Relaxed structures from a DFT study of gaseous Ga(NCO)3; name: tris(isocyanato)gallium

They can include metastable forms and fragments. An ion may have rearranged or come apart. Learned potentials proposed many of the starting structures.

The neutral form of Ga(NCO)3 (3 C, 1 Ga, 3 N and 3 O atoms, singlet), relaxed in ωB97X-D3(BJ):
10
pbc="F F F"
Ga -0.006 -0.003 0.004
O -2.681 0.274 -2.897
C -1.863 0.478 -2.095
N -1.016 0.765 -1.286
O 1.982 3.215 1.148
C 1.555 2.14 1.025
N 1.161 1.002 0.955
O 0.714 -3.479 1.737
C 0.31 -2.617 1.069
N -0.155 -1.776 0.341

The cation of Ga(NCO)3 (3 C, 1 Ga, 3 N and 3 O atoms, charge +1, doublet), relaxed in ωB97X-D3(BJ):
10
pbc="F F F"
Ga 0.135 -0.04 0.089
O -3.18 0.762 -2.657
C -2.296 0.541 -1.95
N -1.356 0.307 -1.205
O 2.74 2.625 1.243
C 1.876 2.057 0.741
N 0.94 1.524 0.167
O 0.829 -3.447 1.855
C 0.408 -2.592 1.213
N -0.096 -1.735 0.504

The anion of Ga(NCO)3 (3 C, 1 Ga, 3 N and 3 O atoms, charge -1, doublet), relaxed in ωB97X-D3(BJ):
10
pbc="F F F"
Ga 0.087 -0.251 -0.447
O 1.686 -3.186 1.989
C 1.187 -2.214 1.522
N 0.684 -1.224 1.096
O -4.015 -0.027 -0.897
C -2.885 0.034 -0.532
N -1.77 0.116 -0.13
O 2.381 3.059 -1.377
C 1.677 2.242 -0.88
N 0.968 1.451 -0.345
